Relaxed surfaces of NiPtSiGe (Pmn21)

Miller indices refer to the conventional cell with roughly a = 3.5 Å, b = 5.4 Å, c = 5.9 Å. A slab's termination, or an adsorbate's site, needn't be the most stable one. Unless it was free, the lattice is the bulk crystal's, which may come from another functional.

A (120) slab (8 Ge, 8 Ni, 8 Pt and 8 Si atoms), relaxed in r2SCAN:
32
Lattice="5.9128 0 0 0 8.9481 0 0 0 22.4113" pbc="T T F"
Ge 5.26 7.463 7.175
Si 3.95 2.828 7.445
Ni 4.079 0.561 7.612
Pt 4.875 5.016 7.74
Pt 1.968 2.004 8.512
Ge 2.228 8.42 8.487
Si 0.927 4.112 8.575
Ni 0.999 6.464 8.689
Ge 5.48 1.485 9.159
Si 3.258 5.933 9.155
Ni 3.996 3.465 9.73
Pt 4.643 7.832 9.684
Ni 1.087 0.263 10.629
Pt 1.801 4.896 10.731
Ge 2.389 2.281 10.976
Si 0.327 6.799 11.022
Ge 5.346 4.248 11.435
Si 3.284 8.678 11.39
Pt 4.758 1.633 11.681
Ni 4.044 6.266 11.782
Ni 1.04 3.064 12.681
Pt 1.686 7.645 12.728
Si 0.301 0.596 13.256
Ge 2.523 5.044 13.253
Ni 3.955 0.065 13.723
Si 3.883 2.417 13.836
Pt 4.924 4.525 13.899
Ge 5.184 7.058 13.925
Pt 1.918 1.514 14.672
Ni 1.123 5.968 14.8
Si 0.994 3.701 14.966
Ge 2.304 8.014 15.236

A (120) slab with H2O added as an adsorbate (16 Ge, 2 H, 16 Ni, 1 O, 16 Pt and 16 Si atoms), relaxed in r2SCAN with the first 32 atoms held:
67
Lattice="5.9128 8.9481 0 -5.9128 8.9481 0 0 0 22.4113" pbc="T T F"
Ge -0.652 7.463 5.925
Ge -0.652 16.411 5.925
Si -1.963 11.776 6.195
Si 3.95 11.776 6.195
Ni -1.833 9.509 6.362
Ni 4.079 9.509 6.362
Pt -1.038 5.016 6.49
Pt -1.038 13.964 6.49
Ge -3.685 8.42 7.237
Ge 2.228 8.42 7.237
Si 0.927 4.112 7.325
Pt -3.945 10.952 7.262
Pt 1.968 10.952 7.262
Si 0.927 13.06 7.325
Ni 0.999 6.464 7.439
Ni 0.999 15.412 7.439
Ge -0.433 1.485 7.909
Si -2.655 5.933 7.905
Si 3.258 5.933 7.905
Ge -0.433 10.433 7.909
Pt -1.27 7.832 8.434
Pt 4.643 7.832 8.434
Ni -1.916 3.465 8.48
Ni -1.916 12.413 8.48
Ni -4.825 9.211 9.379
Ni 1.087 9.211 9.379
Pt 1.801 4.896 9.481
Pt 1.801 13.844 9.481
Ge -3.523 11.229 9.726
Ge 2.389 11.229 9.726
Si 0.327 6.799 9.772
Si 0.327 15.747 9.772
Si -2.627 8.683 10.136
Si 3.271 8.674 10.137
Ge -0.553 4.227 10.172
Ge -0.576 13.206 10.197
Pt -1.158 10.585 10.44
Pt 4.762 10.581 10.414
Ni -1.88 6.217 10.477
Ni 4.034 6.28 10.559
Ni 1.049 3.063 11.435
Ni 1.039 12.012 11.44
Pt -4.207 7.637 11.477
Pt 1.669 7.662 11.52
Si 0.328 0.601 11.969
Ge 2.47 5.074 12.042
Si 0.294 9.574 12.031
Ge 2.51 13.987 12.007
Ni 3.987 9.02 12.433
Ge -0.722 7.034 12.491
Ni -1.949 9.012 12.49
Si 3.852 11.369 12.547
Pt -1.001 4.506 12.638
Si -2.048 11.365 12.593
Pt -1.019 13.47 12.664
Ge -0.715 16.001 12.683
Pt -4.001 10.444 13.429
Pt 1.923 10.459 13.44
Ni 1.122 14.907 13.562
Si 0.963 3.672 13.706
Ni 1.107 6.019 13.674
Si 0.966 12.64 13.729
Ge -3.591 7.994 13.99
Ge 2.49 8.037 13.977
H -0.702 5.973 15.516
O 0.177 6.372 15.573
H 0.027 7.311 15.74

A (120) slab with H2O added as an adsorbate (16 Ge, 2 H, 16 Ni, 1 O, 16 Pt and 16 Si atoms), relaxed in r2SCAN with the first 32 atoms held:
67
Lattice="5.9128 8.9481 0 -5.9128 8.9481 0 0 0 22.4113" pbc="T T F"
Ge -0.652 7.463 5.925
Ge -0.652 16.411 5.925
Si -1.963 11.776 6.195
Si 3.95 11.776 6.195
Ni -1.833 9.509 6.362
Ni 4.079 9.509 6.362
Pt -1.038 5.016 6.49
Pt -1.038 13.964 6.49
Ge -3.685 8.42 7.237
Ge 2.228 8.42 7.237
Si 0.927 4.112 7.325
Pt -3.945 10.952 7.262
Pt 1.968 10.952 7.262
Si 0.927 13.06 7.325
Ni 0.999 6.464 7.439
Ni 0.999 15.412 7.439
Ge -0.433 1.485 7.909
Si -2.655 5.933 7.905
Si 3.258 5.933 7.905
Ge -0.433 10.433 7.909
Pt -1.27 7.832 8.434
Pt 4.643 7.832 8.434
Ni -1.916 3.465 8.48
Ni -1.916 12.413 8.48
Ni -4.825 9.211 9.379
Ni 1.087 9.211 9.379
Pt 1.801 4.896 9.481
Pt 1.801 13.844 9.481
Ge -3.523 11.229 9.726
Ge 2.389 11.229 9.726
Si 0.327 6.799 9.772
Si 0.327 15.747 9.772
Si -2.626 8.681 10.148
Si 3.28 8.667 10.143
Ge -0.564 4.246 10.178
Ge -0.56 13.19 10.188
Pt -1.139 10.579 10.434
Pt 4.756 10.576 10.433
Ni -1.871 6.263 10.523
Ni 4.043 6.259 10.515
Ni 1.049 3.088 11.444
Pt 1.679 7.638 11.482
Pt -4.236 7.666 11.483
Ni 1.07 12.021 11.45
Si 0.257 0.585 12.037
Ge 2.536 5.046 11.998
Si 0.292 9.531 12.028
Ge 2.513 14.009 12.003
Ni -1.954 9.013 12.476
Ni 3.922 9.018 12.48
Si 3.759 11.409 12.501
Pt -1.007 4.526 12.638
Si -2.053 11.384 12.555
Pt -0.986 13.475 12.648
Ge -0.727 7.052 12.688
Ge -0.747 16.008 12.666
Pt -4.01 10.463 13.396
Ni 1.119 5.913 13.54
Pt 1.891 10.445 13.462
Ni 1.107 14.916 13.548
Si 0.971 12.644 13.747
Si 0.893 3.658 13.804
Ge -3.629 8.029 13.984
Ge 2.279 7.989 13.998
H -1.046 3.237 15.366
H -0.01 2.082 15.51
O -0.104 3.051 15.521

A (120) slab with NH3 added as an adsorbate (16 Ge, 3 H, 1 N, 16 Ni, 16 Pt and 16 Si atoms), relaxed in r2SCAN with the first 32 atoms held:
68
Lattice="5.9128 8.9481 0 -5.9128 8.9481 0 0 0 22.4113" pbc="T T F"
Ge -0.652 7.463 5.925
Ge -0.652 16.411 5.925
Si -1.963 11.776 6.195
Si 3.95 11.776 6.195
Ni -1.833 9.509 6.362
Ni 4.079 9.509 6.362
Pt -1.038 5.016 6.49
Pt -1.038 13.964 6.49
Ge -3.685 8.42 7.237
Ge 2.228 8.42 7.237
Si 0.927 4.112 7.325
Pt -3.945 10.952 7.262
Pt 1.968 10.952 7.262
Si 0.927 13.06 7.325
Ni 0.999 6.464 7.439
Ni 0.999 15.412 7.439
Ge -0.433 1.485 7.909
Si -2.655 5.933 7.905
Si 3.258 5.933 7.905
Ge -0.433 10.433 7.909
Pt -1.27 7.832 8.434
Pt 4.643 7.832 8.434
Ni -1.916 3.465 8.48
Ni -1.916 12.413 8.48
Ni -4.825 9.211 9.379
Ni 1.087 9.211 9.379
Pt 1.801 4.896 9.481
Pt 1.801 13.844 9.481
Ge -3.523 11.229 9.726
Ge 2.389 11.229 9.726
Si 0.327 6.799 9.772
Si 0.327 15.747 9.772
Si -2.628 8.685 10.134
Si 3.271 8.673 10.137
Ge -0.551 4.225 10.165
Ge -0.576 13.205 10.201
Pt -1.159 10.586 10.445
Pt 4.764 10.582 10.411
Ni -1.883 6.212 10.47
Ni 4.033 6.28 10.561
Ni 1.053 3.068 11.437
Ni 1.047 12.014 11.447
Pt -4.206 7.637 11.475
Pt 1.667 7.662 11.523
Si 0.335 0.605 11.964
Si 0.295 9.581 12.038
Ge 2.507 13.99 12.01
Ge 2.459 5.088 12.054
Ni 3.994 9.024 12.427
Ge -0.718 7.038 12.462
Ni -1.946 9.013 12.494
Si 3.83 11.377 12.531
Pt -1.006 4.502 12.625
Si -2.053 11.371 12.594
Pt -1.022 13.474 12.666
Ge -0.711 16.003 12.683
Pt -4.002 10.448 13.431
Pt 1.919 10.461 13.451
Ni 1.123 14.91 13.566
Si 0.968 3.683 13.699
Ni 1.084 6.057 13.718
Si 0.958 12.642 13.738
Ge -3.59 7.998 13.99
Ge 2.506 8.049 13.967
N 0.171 6.456 15.49
H -0.678 5.903 15.563
H -0.086 7.432 15.6
H 0.777 6.206 16.264

A (120) slab with NH3 added as an adsorbate (16 Ge, 3 H, 1 N, 16 Ni, 16 Pt and 16 Si atoms), relaxed in r2SCAN with the first 32 atoms held:
68
Lattice="5.9128 8.9481 0 -5.9128 8.9481 0 0 0 22.4113" pbc="T T F"
Ge -0.652 7.463 5.925
Ge -0.652 16.411 5.925
Si -1.963 11.776 6.195
Si 3.95 11.776 6.195
Ni -1.833 9.509 6.362
Ni 4.079 9.509 6.362
Pt -1.038 5.016 6.49
Pt -1.038 13.964 6.49
Ge -3.685 8.42 7.237
Ge 2.228 8.42 7.237
Si 0.927 4.112 7.325
Pt -3.945 10.952 7.262
Pt 1.968 10.952 7.262
Si 0.927 13.06 7.325
Ni 0.999 6.464 7.439
Ni 0.999 15.412 7.439
Ge -0.433 1.485 7.909
Si -2.655 5.933 7.905
Si 3.258 5.933 7.905
Ge -0.433 10.433 7.909
Pt -1.27 7.832 8.434
Pt 4.643 7.832 8.434
Ni -1.916 3.465 8.48
Ni -1.916 12.413 8.48
Ni -4.825 9.211 9.379
Ni 1.087 9.211 9.379
Pt 1.801 4.896 9.481
Pt 1.801 13.844 9.481
Ge -3.523 11.229 9.726
Ge 2.389 11.229 9.726
Si 0.327 6.799 9.772
Si 0.327 15.747 9.772
Si -2.625 8.681 10.149
Si 3.281 8.667 10.142
Ge -0.562 4.243 10.175
Ge -0.559 13.188 10.187
Pt -1.138 10.578 10.435
Pt 4.754 10.576 10.432
Ni -1.87 6.26 10.521
Ni 4.045 6.256 10.512
Ni 1.056 3.094 11.447
Pt 1.68 7.64 11.481
Pt -4.237 7.667 11.484
Ni 1.071 12.021 11.451
Si 0.251 0.583 12.031
Ge 2.539 5.046 11.996
Si 0.292 9.53 12.032
Ge 2.511 14.008 12
Ni -1.952 9.011 12.478
Ni 3.921 9.019 12.485
Si -2.06 11.386 12.549
Si 3.756 11.408 12.504
Pt -1.013 4.526 12.632
Pt -0.986 13.475 12.649
Ge -0.723 7.051 12.685
Ge -0.747 16.008 12.664
Pt -4.014 10.462 13.386
Ni 1.119 5.899 13.532
Pt 1.89 10.443 13.466
Ni 1.108 14.914 13.548
Si 0.97 12.642 13.749
Si 0.856 3.643 13.831
Ge -3.615 8.021 13.978
Ge 2.264 7.982 13.997
H -0.739 2.388 15.308
N -0.069 3.124 15.536
H -0.583 3.911 15.925
H 0.578 2.762 16.23

A (120) slab with NH3 added as an adsorbate (16 Ge, 3 H, 1 N, 16 Ni, 16 Pt and 16 Si atoms), relaxed in r2SCAN with the first 32 atoms held:
68
Lattice="5.9128 8.9481 0 -5.9128 8.9481 0 0 0 22.4113" pbc="T T F"
Ge -0.652 7.463 5.925
Ge -0.652 16.411 5.925
Si -1.963 11.776 6.195
Si 3.95 11.776 6.195
Ni -1.833 9.509 6.362
Ni 4.079 9.509 6.362
Pt -1.038 5.016 6.49
Pt -1.038 13.964 6.49
Ge -3.685 8.42 7.237
Ge 2.228 8.42 7.237
Si 0.927 4.112 7.325
Pt -3.945 10.952 7.262
Pt 1.968 10.952 7.262
Si 0.927 13.06 7.325
Ni 0.999 6.464 7.439
Ni 0.999 15.412 7.439
Ge -0.433 1.485 7.909
Si -2.655 5.933 7.905
Si 3.258 5.933 7.905
Ge -0.433 10.433 7.909
Pt -1.27 7.832 8.434
Pt 4.643 7.832 8.434
Ni -1.916 3.465 8.48
Ni -1.916 12.413 8.48
Ni -4.825 9.211 9.379
Ni 1.087 9.211 9.379
Pt 1.801 4.896 9.481
Pt 1.801 13.844 9.481
Ge -3.523 11.229 9.726
Ge 2.389 11.229 9.726
Si 0.327 6.799 9.772
Si 0.327 15.747 9.772
Si -2.624 8.677 10.142
Si 3.279 8.674 10.141
Ge -0.55 4.234 10.196
Ge -0.566 13.195 10.204
Pt 4.75 10.588 10.409
Ni -1.871 6.247 10.526
Ni 4.036 6.275 10.534
Pt -1.175 10.597 10.457
Ni 1.064 12.012 11.444
Ni 1.066 2.996 11.482
Pt -4.219 7.636 11.488
Pt 1.661 7.691 11.496
Si 0.358 0.605 11.896
Ge 2.521 5.066 11.985
Si 0.276 9.581 12.033
Ge 2.53 13.949 11.994
Ni -1.982 9.029 12.481
Ni 3.998 9.013 12.452
Si -2.31 11.39 12.51
Si 3.811 11.388 12.517
Ge -0.729 7.05 12.641
Pt -0.97 4.501 12.663
Pt -1.036 13.414 12.671
Ge -0.72 15.971 12.652
Pt 1.92 10.436 13.444
Ni 1.113 14.856 13.525
Ni 1.133 6.006 13.55
Pt -4.106 10.372 13.62
Si 1.056 3.766 13.708
Si 0.933 12.593 13.74
Ge -3.347 7.797 13.938
Ge 2.381 8.006 13.992
H -0.574 1.303 15.008
N 0.307 0.826 15.181
H 0.11 17.725 15.167
H 0.64 1.075 16.106

A (101) slab (6 Ge, 6 Ni, 6 Pt and 6 Si atoms), relaxed in r2SCAN with the first 12 atoms held:
24
Lattice="5.4505 0 0 0 6.8957 0 0 0 22.358" pbc="T T F"
Ge 3.14 0.965 5.89
Ge 2.311 4.413 5.89
Ni 1.34 2.403 6.895
Ni 4.11 5.851 6.895
Pt 4.088 3.074 7.064
Pt 1.362 6.522 7.064
Si 5.072 1.005 7.802
Si 0.379 4.453 7.802
Ge 2.33 2.791 8.902
Ge 3.12 6.239 8.902
Ni 1.329 0.775 9.762
Ni 4.122 4.223 9.762
Pt 4.139 1.368 10.043
Pt 1.311 4.815 10.043
Si 0.308 2.801 10.901
Si 5.143 6.249 10.901
Ge 2.349 1.111 11.986
Ge 3.101 4.558 11.986
Ni 4.169 2.549 12.73
Ni 1.281 5.997 12.73
Pt 1.294 3.201 13.02
Pt 4.156 6.649 13.02
Si 0.446 1.103 13.808
Si 5.004 4.551 13.808

A (101) slab (6 Ge, 6 Ni, 6 Pt and 6 Si atoms), relaxed in r2SCAN with the first 12 atoms held:
24
Lattice="5.4505 0 0 0 6.8957 0 0 0 22.358" pbc="T T F"
Si 0.451 1.086 6.016
Si 4.999 4.534 6.016
Pt 1.303 3.188 6.777
Pt 4.147 6.635 6.777
Ni 4.174 2.539 7.084
Ni 1.277 5.987 7.084
Ge 2.353 1.095 7.846
Ge 3.098 4.543 7.846
Si 0.364 2.764 8.902
Si 5.087 6.212 8.902
Pt 4.144 1.373 9.738
Pt 1.307 4.821 9.738
Ni 1.322 0.798 10.013
Ni 4.129 4.246 10.013
Ge 2.392 2.795 10.879
Ge 3.059 6.243 10.879
Si 5.062 1.007 12.04
Si 0.389 4.455 12.04
Pt 4.092 3.085 12.763
Pt 1.358 6.532 12.763
Ni 1.355 2.409 12.888
Ni 4.096 5.857 12.888
Ge 3.134 0.97 13.93
Ge 2.316 4.418 13.93

A (101) slab with H2O added as an adsorbate (12 Ge, 2 H, 12 Ni, 1 O, 12 Pt and 12 Si atoms), relaxed in r2SCAN with the first 24 atoms held:
51
Lattice="5.4505 6.8957 0 -5.4505 6.8957 0 0 0 22.358" pbc="T T F"
Ge -3.14 4.413 5.89
Ge 2.311 4.413 5.89
Ge -2.311 7.861 5.89
Ge 3.14 7.861 5.89
Ni 1.34 2.403 6.895
Ni -1.34 5.851 6.895
Ni 4.11 5.851 6.895
Ni 1.34 9.298 6.895
Pt -1.362 3.074 7.064
Pt -4.088 6.522 7.064
Pt 1.362 6.522 7.064
Pt -1.362 9.97 7.064
Si -0.379 1.005 7.802
Si 0.379 4.453 7.802
Si -0.379 7.901 7.802
Si 0.379 11.348 7.802
Ge -2.33 6.239 8.902
Ge 3.12 6.239 8.902
Ge -3.12 9.687 8.902
Ge 2.33 9.687 8.902
Ni -1.329 4.223 9.762
Ni -4.122 7.671 9.762
Ni 1.329 7.671 9.762
Ni -1.329 11.119 9.762
Pt 1.297 4.817 10.037
Pt -1.32 8.256 10.043
Pt 4.142 8.263 10.045
Pt 1.324 11.703 10.061
Si 0.294 2.811 10.927
Si -0.3 6.258 10.922
Si 0.334 9.667 10.884
Si -0.296 13.151 10.876
Ge -2.356 4.564 11.996
Ge 3.058 4.56 11.971
Ge -3.126 8.012 11.993
Ge 2.332 7.996 11.98
Ni -1.307 2.553 12.736
Ni -1.276 9.444 12.655
Ni -4.175 6.008 12.785
Ni 1.28 5.997 12.767
Pt -1.305 6.653 13.031
Pt 4.156 6.666 13.008
Pt 1.307 10.06 13.047
Pt 1.282 3.213 13.066
Si -0.429 11.452 13.629
Si 0.426 1.124 13.846
Si 0.446 7.979 13.848
Si -0.477 4.547 13.862
H 3.278 4.468 15.279
O -1.222 11.146 15.376
H -1.181 10.186 15.546

A (101) slab with H2O added as an adsorbate (12 Ge, 2 H, 12 Ni, 1 O, 12 Pt and 12 Si atoms), relaxed in r2SCAN with the first 24 atoms held:
51
Lattice="5.4505 6.8957 0 -5.4505 6.8957 0 0 0 22.358" pbc="T T F"
Si 0.451 1.086 6.016
Si -0.451 4.534 6.016
Si 0.451 7.982 6.016
Si -0.451 11.43 6.016
Pt 1.303 3.188 6.777
Pt -1.303 6.635 6.777
Pt 4.147 6.635 6.777
Pt 1.303 10.083 6.777
Ni -1.277 2.539 7.084
Ni -4.174 5.987 7.084
Ni 1.277 5.987 7.084
Ni -1.277 9.435 7.084
Ge -2.353 4.543 7.846
Ge 3.098 4.543 7.846
Ge -3.098 7.991 7.846
Ge 2.353 7.991 7.846
Si 0.364 2.764 8.902
Si -0.364 6.212 8.902
Si 0.364 9.66 8.902
Si -0.364 13.108 8.902
Pt 1.307 4.821 9.738
Pt -1.307 8.268 9.738
Pt 4.144 8.268 9.738
Pt 1.307 11.716 9.738
Ni -1.329 4.243 9.999
Ni -4.124 7.687 10.022
Ni 1.318 7.694 9.986
Ni -1.32 11.144 10.014
Ge -2.378 6.237 10.939
Ge 3.065 6.245 10.864
Ge -3.067 9.688 10.873
Ge 2.373 9.685 10.855
Si -0.405 1.018 12.045
Si 0.356 4.488 12.024
Si 0.36 11.382 12.004
Si -0.437 7.921 12.059
Pt -1.399 3.105 12.725
Pt 1.354 6.576 12.7
Pt -1.382 10.018 12.744
Pt -4.109 6.553 12.802
Ni 1.291 2.457 12.868
Ni 4.09 5.878 12.887
Ni 1.321 9.31 12.859
Ni -1.379 5.89 13.01
Ge -3.251 4.393 13.907
Ge 2.314 4.466 13.921
Ge 3.116 7.881 13.924
Ge -2.44 8.014 13.958
H -0.255 4.813 15.122
O -0.734 5.657 15.113
H -0.041 6.326 15.208

A (101) slab with NH3 added as an adsorbate (12 Ge, 3 H, 1 N, 12 Ni, 12 Pt and 12 Si atoms), relaxed in r2SCAN with the first 24 atoms held:
52
Lattice="5.4505 6.8957 0 -5.4505 6.8957 0 0 0 22.358" pbc="T T F"
Ge -3.14 4.413 5.89
Ge 2.311 4.413 5.89
Ge -2.311 7.861 5.89
Ge 3.14 7.861 5.89
Ni 1.34 2.403 6.895
Ni -1.34 5.851 6.895
Ni 4.11 5.851 6.895
Ni 1.34 9.298 6.895
Pt -1.362 3.074 7.064
Pt -4.088 6.522 7.064
Pt 1.362 6.522 7.064
Pt -1.362 9.97 7.064
Si -0.379 1.005 7.802
Si 0.379 4.453 7.802
Si -0.379 7.901 7.802
Si 0.379 11.348 7.802
Ge -2.33 6.239 8.902
Ge 3.12 6.239 8.902
Ge -3.12 9.687 8.902
Ge 2.33 9.687 8.902
Ni -1.329 4.223 9.762
Ni -4.122 7.671 9.762
Ni 1.329 7.671 9.762
Ni -1.329 11.119 9.762
Pt 1.296 4.817 10.034
Pt -1.323 8.256 10.046
Pt 4.142 8.264 10.044
Pt 1.328 11.703 10.057
Si 0.294 2.811 10.926
Si -0.298 6.26 10.923
Si 0.33 9.67 10.882
Si -0.293 13.15 10.867
Ge -2.354 4.571 11.994
Ge 3.058 4.565 11.98
Ge -3.129 8.011 11.998
Ge 2.325 7.998 11.98
Ni -1.307 2.558 12.733
Ni -1.279 9.453 12.662
Ni -4.175 6.005 12.788
Ni 1.275 5.996 12.761
Pt -1.302 6.657 13.032
Pt 4.161 6.678 12.982
Pt 1.312 10.064 13.034
Pt 1.279 3.208 13.062
Si -0.432 11.451 13.637
Si 0.429 1.114 13.864
Si -0.474 4.548 13.856
Si 0.442 7.991 13.859
H 3.319 4.375 15.378
N -1.111 11.273 15.443
H -0.807 10.39 15.852
H -0.824 12.049 16.037

A (101) slab with NH3 added as an adsorbate (12 Ge, 3 H, 1 N, 12 Ni, 12 Pt and 12 Si atoms), relaxed in r2SCAN with the first 24 atoms held:
52
Lattice="5.4505 6.8957 0 -5.4505 6.8957 0 0 0 22.358" pbc="T T F"
Si 0.451 1.086 6.016
Si -0.451 4.534 6.016
Si 0.451 7.982 6.016
Si -0.451 11.43 6.016
Pt 1.303 3.188 6.777
Pt -1.303 6.635 6.777
Pt 4.147 6.635 6.777
Pt 1.303 10.083 6.777
Ni -1.277 2.539 7.084
Ni -4.174 5.987 7.084
Ni 1.277 5.987 7.084
Ni -1.277 9.435 7.084
Ge -2.353 4.543 7.846
Ge 3.098 4.543 7.846
Ge -3.098 7.991 7.846
Ge 2.353 7.991 7.846
Si 0.364 2.764 8.902
Si -0.364 6.212 8.902
Si 0.364 9.66 8.902
Si -0.364 13.108 8.902
Pt 1.307 4.821 9.738
Pt -1.307 8.268 9.738
Pt 4.144 8.268 9.738
Pt 1.307 11.716 9.738
Ni -1.328 4.245 10.01
Ni -4.136 7.692 10.005
Ni 1.314 7.697 10.007
Ni -1.317 11.145 10.038
Ge -3.054 9.676 10.847
Ge -2.409 6.246 10.892
Ge 3.064 6.257 10.864
Ge 2.393 9.689 10.893
Si 0.306 4.478 12.003
Si -0.437 7.91 12.041
Si 0.366 11.352 12.038
Si -0.427 1.018 12.052
Pt 1.328 6.566 12.746
Ni 1.343 2.403 12.848
Pt -1.374 3.092 12.812
Pt -4.125 6.542 12.767
Pt -1.359 9.951 12.825
Ni -1.382 5.864 12.912
Ni 4.09 5.888 12.895
Ni 1.33 9.312 12.896
Ge 2.31 4.473 13.681
Ge -3.173 4.427 13.967
Ge -2.347 7.84 13.977
Ge 3.103 7.888 13.981
H 0.399 4.339 15.383
N 1.398 4.409 15.577
H 1.69 3.598 16.113
H 1.577 5.261 16.1

A (001) slab (8 Ge, 8 Ni, 8 Pt and 8 Si atoms), relaxed in r2SCAN with the first 12 atoms held:
32
Lattice="5.4505 0 0 0 7.0965 0 0 0 25.0121" pbc="T T F"
Ni 1.329 1.774 10.703
Ni 1.329 5.322 10.703
Pt 4.144 1.774 11.4
Pt 4.144 5.322 11.4
Ge 2.33 0 11.989
Ge 2.33 3.548 11.989
Si 0.364 1.774 13.023
Si 0.364 5.322 13.023
Ni 4.122 0 13.659
Ni 4.122 3.548 13.659
Pt 1.307 0 14.356
Pt 1.307 3.548 14.356
Si 5.204 1.784 7.213
Si 0.475 5.328 7.452
Ni 4.271 3.785 7.994
Ni 4.272 6.87 7.995
Pt 1.358 0.271 8.3
Pt 1.356 3.294 8.32
Ge 3.254 1.78 8.971
Ge 2.88 5.329 8.971
Si 5.25 0.003 10.126
Si 5.238 3.544 10.131
Ge 3.169 1.784 14.934
Ge 3.166 5.314 14.931
Si 5.153 0.003 16.193
Ni 1.485 1.474 16.624
Si 0.478 3.551 16.622
Ni 1.485 5.626 16.632
Pt 4.191 5.064 17.146
Pt 4.192 2.04 17.15
Ge 2.841 0.004 17.946
Ge 2.415 3.55 18.178

A (001) slab (8 Ge, 8 Ni, 8 Pt and 8 Si atoms), relaxed in r2SCAN with the first 16 atoms held:
32
Lattice="5.4505 0 0 0 7.0965 0 0 0 25.0121" pbc="T T F"
Si 5.204 1.784 5.963
Si 0.475 5.328 6.202
Ni 4.271 3.785 6.744
Ni 4.272 6.87 6.745
Pt 1.358 0.271 7.05
Pt 1.356 3.294 7.07
Ge 3.254 1.78 7.721
Ge 2.88 5.329 7.721
Si 5.25 0.003 8.876
Si 5.238 3.544 8.881
Ni 1.329 1.774 9.453
Ni 1.329 5.322 9.453
Pt 4.144 1.774 10.15
Pt 4.144 5.322 10.15
Ge 2.33 0 10.739
Ge 2.33 3.548 10.739
Si 0.297 1.783 11.866
Si 0.199 5.309 11.939
Ni 4.096 3.524 12.322
Ni 4.112 0.023 12.405
Pt 1.299 3.554 13.112
Pt 1.313 7.085 13.102
Ge 3.167 1.794 13.694
Ge 3.179 5.3 13.672
Si 5.19 0.004 14.991
Ni 1.503 1.478 15.382
Si 0.506 3.551 15.404
Ni 1.507 5.617 15.383
Pt 4.208 2.045 15.902
Pt 4.207 5.062 15.893
Ge 2.859 0.002 16.702
Ge 2.446 3.552 16.953

A (001) slab (8 Ge, 8 Ni, 8 Pt and 8 Si atoms), relaxed in r2SCAN with the first 16 atoms held:
32
Lattice="5.4505 0 0 0 7.0965 0 0 0 25.0121" pbc="T T F"
Ge 2.415 3.55 5.584
Ge 2.841 0.004 5.816
Pt 4.192 2.04 6.612
Pt 4.191 5.064 6.616
Ni 1.485 1.474 7.138
Si 0.478 3.551 7.14
Ni 1.485 5.626 7.13
Si 5.153 0.003 7.569
Ge 3.169 1.784 8.828
Ge 3.166 5.314 8.831
Pt 1.307 0 9.406
Pt 1.307 3.548 9.406
Ni 4.122 0 10.103
Ni 4.122 3.548 10.103
Si 0.364 1.774 10.739
Si 0.364 5.322 10.739
Ge 2.432 3.547 11.743
Ge 2.361 0.021 11.757
Pt 4.183 1.746 12.432
Pt 4.179 5.371 12.46
Ni 1.343 5.286 12.939
Ni 1.373 1.821 13.01
Si 5.265 3.555 13.642
Si 5.388 0.012 13.663
Ge 3.272 1.826 14.823
Ge 2.828 5.391 14.796
Pt 1.372 3.34 15.459
Pt 1.383 0.352 15.554
Ni 4.279 3.864 15.766
Ni 4.292 6.892 15.763
Si 0.484 5.377 16.347
Si 5.187 1.854 16.574

A (001) slab with H2O added as an adsorbate (16 Ge, 2 H, 16 Ni, 1 O, 16 Pt and 16 Si atoms), relaxed in r2SCAN with the first 32 atoms held:
67
Lattice="5.4505 7.0965 0 -5.4505 7.0965 0 0 0 25.0121" pbc="T T F"
Ge 2.415 3.55 5.584
Ge 2.415 10.646 5.584
Ge -2.61 7.1 5.816
Ge 2.841 7.1 5.816
Pt -1.258 2.04 6.612
Pt -1.259 5.064 6.616
Pt -1.258 9.136 6.612
Pt -1.259 12.16 6.616
Si 0.478 3.551 7.14
Ni -3.966 5.626 7.13
Ni 1.485 5.626 7.13
Ni -3.966 8.571 7.138
Ni 1.485 8.571 7.138
Si 0.478 10.647 7.14
Si -0.297 7.099 7.569
Si 5.153 7.099 7.569
Ge -2.284 5.314 8.831
Ge 3.166 5.314 8.831
Ge -2.281 8.88 8.828
Ge 3.169 8.88 8.828
Pt 1.307 3.548 9.406
Pt -4.144 7.097 9.406
Pt 1.307 7.097 9.406
Pt 1.307 10.645 9.406
Ni -1.329 3.548 10.103
Ni -1.329 7.097 10.103
Ni 4.122 7.097 10.103
Ni -1.329 10.645 10.103
Si 0.364 1.774 10.739
Si 0.364 5.322 10.739
Si 0.364 8.871 10.739
Si 0.364 12.419 10.739
Ge 2.407 3.516 11.742
Ge 2.37 7.136 11.741
Ge -3.076 7.085 11.757
Ge 2.418 10.673 11.758
Pt -1.279 1.775 12.42
Pt -1.276 8.84 12.422
Pt -1.3 12.437 12.42
Pt -1.233 5.35 12.509
Ni 1.387 5.308 12.911
Ni -4.087 8.86 13.009
Ni 1.367 8.922 13.003
Ni 1.3 12.407 12.964
Si -0.101 3.536 13.631
Si -0.031 7.12 13.645
Si 5.268 7.1 13.667
Si -0.235 10.647 13.655
Ge -2.684 5.359 14.831
Ge 2.9 5.352 14.772
Ge -2.188 8.812 14.819
Ge 3.259 8.977 14.814
Pt 1.314 10.435 15.444
Pt 1.422 3.3 15.505
Pt -4.137 7.379 15.497
Pt 1.431 7.41 15.565
Ni -1.128 3.9 15.742
Ni -1.12 6.798 15.741
Ni 4.216 6.962 15.811
Ni -1.235 10.829 15.815
Si 0.544 5.346 16.32
Si 0.341 12.444 16.375
Si -0.268 1.871 16.567
Si -0.26 8.851 16.569
O 1.085 5.311 18.204
H 1.634 4.512 18.3
H 1.668 6.083 18.318
